Relaxed structures: Cmcm BaPd(111) on Cmcm HfGe2(001)

3 cells of BaPd(111) on 4 of HfGe2(001), with [11-2] along [1-10]; the film is strained by −1.3% and −2.1% in the plane and +1.9% along its normal. The learned potential PET-MAD placed the film on the substrate, for up to three pairs of terminations. DFT then relaxed up to 6 Å on each side of the interface, with the rest of the substrate held and the rest of the film rigid, and the same atoms of each slab alone.

The interface (24 Ba, 56 Ge, 28 Hf and 24 Pd atoms), relaxed in r2SCAN+rVV10:
132
Lattice="-1.8899 7.4689 0 -15.119 0 0 0 0 38.4" pbc="T T F"
Ge -15.114 6.939 7.281
Ge -11.334 6.939 7.281
Ge -7.555 6.939 7.281
Ge -3.775 6.939 7.281
Ge -13.222 3.709 7.403
Ge -9.442 3.709 7.403
Ge -5.662 3.709 7.403
Ge -1.883 3.709 7.403
Hf -15.118 1.534 7.63
Hf -11.338 1.534 7.63
Hf -7.559 1.534 7.63
Hf -3.779 1.534 7.63
Ge -15.114 3.776 9.198
Ge -11.334 3.776 9.198
Ge -7.555 3.776 9.198
Ge -3.775 3.776 9.198
Hf -13.227 5.936 9.24
Hf -9.447 5.936 9.24
Hf -5.668 5.936 9.24
Hf -1.888 5.936 9.24
Ge -13.229 0.824 9.414
Ge -9.449 0.824 9.414
Ge -5.669 0.824 9.414
Ge -1.889 0.824 9.414
Hf -15.119 1.617 11.238
Hf -11.339 1.617 11.238
Hf -7.56 1.617 11.238
Hf -3.78 1.617 11.238
Ge -13.226 3.758 11.185
Ge -9.446 3.758 11.185
Ge -5.667 3.758 11.185
Ge -1.887 3.758 11.185
Ge -15.118 6.529 11.217
Ge -11.338 6.529 11.217
Ge -7.558 6.529 11.217
Ge -3.779 6.529 11.217
Ge -13.229 0.885 13.081
Ge -9.449 0.885 13.081
Ge -5.67 0.885 13.081
Ge -1.89 0.885 13.081
Ge -15.119 3.739 13.081
Ge -11.339 3.739 13.081
Ge -7.559 3.739 13.081
Ge -3.78 3.739 13.081
Hf -13.229 5.888 13.081
Hf -9.449 5.888 13.081
Hf -5.67 5.888 13.081
Hf -1.89 5.888 13.081
Hf -15.107 1.602 14.934
Hf -11.344 1.591 14.901
Hf -7.554 1.569 14.94
Hf -3.789 1.585 14.923
Ge -15.121 6.554 14.949
Ge -9.443 3.734 14.973
Ge -5.645 3.743 14.998
Ge -1.889 3.74 15.001
Ge -13.249 3.751 14.98
Ge -7.559 6.54 14.973
Ge -11.32 6.575 14.963
Ge -3.8 6.564 14.98
Ge -13.189 0.885 16.736
Ge -1.903 0.919 16.75
Ge -5.659 0.779 16.785
Ge -9.491 0.903 16.772
Hf -13.221 5.93 16.841
Ge -11.381 3.734 16.885
Ge -7.549 3.72 16.901
Hf -9.447 5.86 16.922
Hf -1.888 5.914 16.871
Ge -3.751 3.748 16.96
Ge -15.131 3.799 16.951
Hf -5.691 5.886 16.966
Hf -15.101 1.543 18.474
Hf -7.541 1.5 18.513
Hf -3.793 1.503 18.547
Hf -11.38 1.498 18.677
Ge -9.464 3.586 18.687
Ge -5.695 3.606 18.75
Ge -3.72 6.827 18.733
Ge -13.183 3.696 18.774
Ge -11.261 6.845 18.769
Ge -15.197 6.892 18.756
Ge -1.909 3.675 19.009
Ge -7.672 6.833 19.047
Pd -13.268 5.988 19.922
Pd -1.911 1.231 20.522
Pd -7.722 3.559 20.558
Ba -5.298 5.674 21.182
Pd -12.048 0.955 21.293
Ba -10.876 4.414 21.456
Ba -16.69 6.516 21.48
Ba -8.984 0.839 21.639
Ba -14.587 3.206 21.567
Pd -2.644 3.578 21.595
Pd -8.261 6.216 21.577
Ba -5.295 1.771 21.759
Pd -10.89 1.999 23.67
Pd -1.16 4.364 23.907
Pd -6.8 6.821 23.939
Ba -13.715 6.48 24.103
Ba -2.327 1.377 24.165
Ba -8.072 3.955 24.152
Pd -11.138 4.487 24.935
Ba -4.125 4.86 24.931
Pd -5.449 1.949 25.043
Pd -16.752 6.928 24.986
Ba -9.76 7.362 25.046
Ba -13.595 2.42 25.068
Pd -12.945 0.065 27.088
Pd -3.496 2.555 27.088
Pd -9.165 5.045 27.088
Ba -10.439 2.078 27.32
Ba -16.109 4.567 27.32
Ba -6.659 7.057 27.32
Ba -0.908 0.57 27.917
Ba -6.578 3.06 27.917
Ba -12.248 5.55 27.917
Pd -7.873 0.098 28.251
Pd -13.542 2.587 28.251
Pd -4.093 5.077 28.251
Pd -5.894 0.733 30.172
Pd -11.564 3.222 30.172
Pd -2.114 5.712 30.172
Ba -12.865 0.3 30.434
Ba -3.416 2.789 30.434
Ba -9.086 5.279 30.434
Pd -0.869 0.906 30.949
Pd -6.539 3.395 30.949
Pd -12.208 5.885 30.949
Ba -8.966 1.314 31.174
Ba -14.635 3.804 31.174
Ba -5.186 6.294 31.174

The strained slab of Cmcm BaPd(111) alone (24 Ba and 24 Pd atoms), relaxed in r2SCAN+rVV10:
48
Lattice="-1.8899 7.4689 0 -15.119 0 0 0 0 24" pbc="T T F"
Ba -9.393 0.664 6.878
Ba -15.064 3.155 6.877
Ba -5.616 5.646 6.877
Pd -2.369 1.105 7.139
Pd -8.039 3.596 7.138
Pd -13.708 6.086 7.137
Ba -5.469 1.684 7.665
Ba -11.139 4.172 7.663
Ba -1.69 6.661 7.663
Pd -12.453 1.251 7.923
Pd -3.003 3.74 7.924
Pd -8.674 6.231 7.924
Pd -10.46 1.832 9.839
Pd -16.129 4.321 9.84
Pd -6.68 6.812 9.839
Ba -2.32 1.396 10.161
Ba -7.99 3.886 10.161
Ba -13.659 6.375 10.16
Ba -13.571 2.386 10.755
Ba -4.122 4.877 10.755
Ba -9.792 7.367 10.756
Pd -5.402 1.902 10.973
Pd -11.071 4.391 10.972
Pd -16.741 6.88 10.973
Pd -12.989 0.059 13.015
Pd -3.539 2.549 13.015
Pd -9.209 5.038 13.015
Ba -10.483 2.072 13.247
Ba -16.152 4.561 13.247
Ba -6.703 7.051 13.247
Ba -0.952 0.564 13.845
Ba -6.621 3.054 13.845
Ba -12.291 5.543 13.845
Pd -7.916 0.092 14.179
Pd -13.586 2.581 14.179
Pd -4.136 5.071 14.179
Pd -5.938 0.727 16.1
Pd -11.607 3.216 16.1
Pd -2.158 5.706 16.1
Ba -12.909 0.293 16.362
Ba -3.459 2.783 16.362
Ba -9.129 5.273 16.362
Pd -0.913 0.899 16.876
Pd -6.582 3.389 16.876
Pd -12.252 5.879 16.876
Ba -9.009 1.308 17.102
Ba -14.679 3.798 17.102
Ba -5.229 6.287 17.102
